Relaxed structures: Fm-3m Al(111) on Immm K2PtS2(001)

15 cells of Al(111) on 4 of K2PtS2(001), with [31-4] along [210]; the film is strained by +0.4% and −1.2% in the plane and +0.5% along its normal. The learned potential PET-MAD placed the film on the substrate, for up to three pairs of terminations. DFT then relaxed up to 6 Å on each side of the interface, with the rest of the substrate held and the rest of the film rigid, and the same atoms of each slab alone.

The interface (Al90K40Pt20S40), relaxed in r2SCAN+rVV10:
190
Lattice="7.2203 7.0572 0 -7.2203 7.0572 0 0 0 50.4" pbc="T T F"
K -1.803 3.534 6.845
K 1.807 3.534 6.845
K -1.803 10.591 6.845
K 1.807 10.591 6.845
S -0.004 1.531 8.368
S -3.614 5.529 8.371
S -0.004 5.529 8.371
S 3.606 5.529 8.371
Pt -5.419 7.059 8.363
Pt -1.809 7.059 8.363
Pt 1.801 7.059 8.363
Pt 5.411 7.059 8.363
S -3.614 8.588 8.368
S -0.004 8.588 8.368
S 3.606 8.588 8.368
S -0.004 12.586 8.371
K -1.811 3.529 10.257
K 1.799 3.529 10.257
K -1.811 10.586 10.257
K 1.799 10.586 10.257
K 0.001 0 11.252
K -3.609 7.057 11.252
K 0.001 7.057 11.252
K 3.611 7.057 11.252
S -1.805 1.993 13.072
S 1.805 1.993 13.072
Pt -3.61 3.529 13.072
Pt 0 3.529 13.072
Pt 3.61 3.529 13.072
S -1.805 5.064 13.072
S 1.805 5.064 13.072
S -1.805 9.05 13.072
S 1.805 9.05 13.072
Pt 0 10.586 13.072
S -1.805 12.121 13.072
S 1.805 12.121 13.072
K 0 0 14.863
K -3.61 7.057 14.863
K 0 7.057 14.863
K 3.61 7.057 14.863
K -1.805 3.529 15.935
K 1.805 3.529 15.935
K -1.805 10.586 15.935
K 1.805 10.586 15.935
S 0 1.536 17.726
S -3.61 5.522 17.726
S 0 5.522 17.726
S 3.61 5.522 17.726
Pt -5.415 7.057 17.726
Pt -1.805 7.057 17.726
Pt 1.805 7.057 17.726
Pt 5.415 7.057 17.726
S -3.61 8.593 17.726
S 0 8.593 17.726
S 3.61 8.593 17.726
S 0 12.579 17.726
K -1.805 3.529 19.517
K 1.805 3.529 19.517
K -1.805 10.586 19.517
K 1.805 10.586 19.517
K 0 0 20.588
K -3.61 7.057 20.588
K 0 7.057 20.588
K 3.61 7.057 20.588
S -1.805 1.993 22.38
S 1.805 1.993 22.38
Pt -3.61 3.529 22.38
Pt 0 3.529 22.38
Pt 3.61 3.529 22.38
S -1.805 5.064 22.38
S 1.805 5.064 22.38
S -1.805 9.05 22.38
S 1.805 9.05 22.38
Pt 0 10.586 22.38
S -1.805 12.121 22.38
S 1.805 12.121 22.38
K -7.219 7.055 24.197
K -3.609 7.054 24.198
K 0.002 7.054 24.203
K 3.612 7.055 24.2
K -1.802 3.53 25.229
K 1.81 3.528 25.229
K -1.803 10.582 25.229
K 1.808 10.582 25.229
S 0.003 1.512 27.048
S -3.606 5.533 27.056
S 0.003 5.532 27.07
S 3.612 5.533 27.061
Pt -5.411 7.052 27.069
Pt -1.802 7.051 27.076
Pt 1.807 7.052 27.078
Pt 5.417 7.052 27.072
S -3.606 8.571 27.051
S 0.003 8.571 27.064
S 3.611 8.571 27.054
S 0.003 12.592 27.056
K -1.798 3.502 28.703
K 1.803 3.501 28.703
K -1.798 10.593 28.703
K 1.804 10.592 28.702
Al -0.036 5.636 31.947
Al 2.372 7.049 31.947
Al 7.186 7.048 31.935
Al -0.036 8.462 31.949
Al -0.038 2.812 32.013
Al -4.85 5.642 31.979
Al 4.777 5.642 31.976
Al -2.438 7.049 31.95
Al -4.85 8.456 31.981
Al 4.777 8.455 31.978
Al -0.038 11.285 32.013
Al -2.454 4.235 32.053
Al 2.376 4.234 32.057
Al -2.454 9.862 32.053
Al 2.376 9.863 32.057
Al 0.762 1.394 34.32
Al -1.646 2.806 34.333
Al -4.057 4.231 34.341
Al 0.754 4.23 34.331
Al -1.638 5.645 34.324
Al 3.173 5.644 34.328
Al -4.046 7.046 34.319
Al 0.767 7.046 34.308
Al 5.583 7.046 34.316
Al -1.638 8.448 34.324
Al 3.173 8.448 34.328
Al -4.057 9.862 34.341
Al 0.754 9.863 34.331
Al -1.646 11.287 34.333
Al 0.762 12.699 34.32
Al -0.859 1.4 36.606
Al 1.548 2.812 36.606
Al -0.859 4.223 36.606
Al 3.955 4.223 36.606
Al -3.266 5.635 36.606
Al 1.548 5.635 36.606
Al -5.672 7.046 36.606
Al -0.859 7.046 36.606
Al 3.955 7.046 36.606
Al -3.266 8.457 36.606
Al 1.548 8.457 36.606
Al -0.859 9.869 36.606
Al 3.955 9.869 36.606
Al 1.548 11.28 36.606
Al -0.859 12.692 36.606
Al -0.057 2.812 38.915
Al -2.463 4.223 38.915
Al 2.35 4.223 38.915
Al -4.87 5.635 38.915
Al -0.057 5.635 38.915
Al 4.757 5.635 38.915
Al -2.463 7.046 38.915
Al 2.35 7.046 38.915
Al 7.164 7.046 38.915
Al -4.87 8.457 38.915
Al -0.057 8.457 38.915
Al 4.757 8.457 38.915
Al -2.463 9.869 38.915
Al 2.35 9.869 38.915
Al -0.057 11.28 38.915
Al 0.737 1.399 41.218
Al -1.669 2.81 41.218
Al -4.076 4.222 41.218
Al 0.737 4.222 41.218
Al -1.669 5.633 41.218
Al 3.144 5.633 41.218
Al -4.076 7.045 41.218
Al 0.737 7.045 41.218
Al 5.551 7.045 41.218
Al -1.669 8.456 41.218
Al 3.144 8.456 41.218
Al -4.076 9.868 41.218
Al 0.737 9.868 41.218
Al -1.669 11.279 41.218
Al 0.737 12.691 41.218
Al -0.878 1.403 43.543
Al 1.529 2.815 43.543
Al -0.878 4.226 43.543
Al 3.936 4.226 43.543
Al -3.284 5.638 43.543
Al 1.529 5.638 43.543
Al -5.691 7.049 43.543
Al -0.878 7.049 43.543
Al 3.936 7.049 43.543
Al -3.284 8.461 43.543
Al 1.529 8.461 43.543
Al -0.878 9.872 43.543
Al 3.936 9.872 43.543
Al 1.529 11.283 43.543
Al -0.878 12.695 43.543

The strained slab of Fm-3m Al(111) alone (Al90), relaxed in r2SCAN+rVV10:
90
Lattice="7.2203 7.0572 0 -7.2203 7.0572 0 0 0 25.6" pbc="T T F"
Al -0.034 2.816 7.018
Al -2.441 4.228 7.018
Al 2.372 4.228 7.018
Al -4.848 5.639 7.018
Al -0.034 5.639 7.018
Al 4.779 5.639 7.018
Al -2.441 7.051 7.018
Al 2.372 7.051 7.018
Al 7.186 7.051 7.018
Al -4.848 8.462 7.018
Al -0.034 8.462 7.018
Al 4.779 8.462 7.018
Al -2.441 9.874 7.018
Al 2.372 9.874 7.018
Al -0.035 11.285 7.018
Al 0.762 1.406 9.359
Al -1.645 2.817 9.359
Al -4.051 4.229 9.359
Al 0.762 4.229 9.359
Al -1.645 5.64 9.359
Al 3.169 5.64 9.359
Al -4.051 7.052 9.359
Al 0.762 7.052 9.359
Al 5.575 7.052 9.359
Al -1.645 8.463 9.359
Al 3.169 8.463 9.359
Al -4.051 9.875 9.359
Al 0.762 9.875 9.359
Al -1.645 11.286 9.359
Al 0.762 12.697 9.359
Al -0.86 1.409 11.646
Al 1.546 2.82 11.646
Al -0.86 4.232 11.646
Al 3.953 4.232 11.646
Al -3.267 5.643 11.646
Al 1.546 5.643 11.646
Al -5.674 7.055 11.646
Al -0.86 7.055 11.646
Al 3.953 7.055 11.646
Al -3.267 8.466 11.646
Al 1.546 8.466 11.646
Al -0.86 9.877 11.646
Al 3.953 9.878 11.646
Al 1.546 11.289 11.646
Al -0.86 12.7 11.646
Al -0.058 2.82 13.954
Al -2.465 4.232 13.954
Al 2.349 4.232 13.954
Al -4.872 5.643 13.954
Al -0.058 5.643 13.954
Al 4.755 5.643 13.954
Al -2.465 7.055 13.954
Al 2.349 7.055 13.954
Al 7.162 7.055 13.954
Al -4.872 8.466 13.954
Al -0.058 8.466 13.954
Al 4.755 8.466 13.954
Al -2.465 9.877 13.954
Al 2.349 9.877 13.954
Al -0.058 11.289 13.954
Al 0.736 1.408 16.257
Al -1.671 2.819 16.257
Al -4.078 4.231 16.257
Al 0.736 4.231 16.257
Al -1.671 5.642 16.257
Al 3.143 5.642 16.257
Al -4.078 7.053 16.257
Al 0.736 7.053 16.257
Al 5.549 7.053 16.257
Al -1.671 8.465 16.257
Al 3.142 8.465 16.257
Al -4.078 9.876 16.257
Al 0.736 9.876 16.257
Al -1.671 11.288 16.257
Al 0.736 12.699 16.257
Al -0.879 1.412 18.582
Al 1.528 2.824 18.582
Al -0.879 4.235 18.582
Al 3.934 4.235 18.582
Al -3.286 5.646 18.582
Al 1.527 5.646 18.582
Al -5.693 7.058 18.582
Al -0.879 7.058 18.582
Al 3.934 7.058 18.582
Al -3.286 8.469 18.582
Al 1.527 8.469 18.582
Al -0.879 9.881 18.582
Al 3.934 9.881 18.582
Al 1.528 11.292 18.582
Al -0.879 12.704 18.582
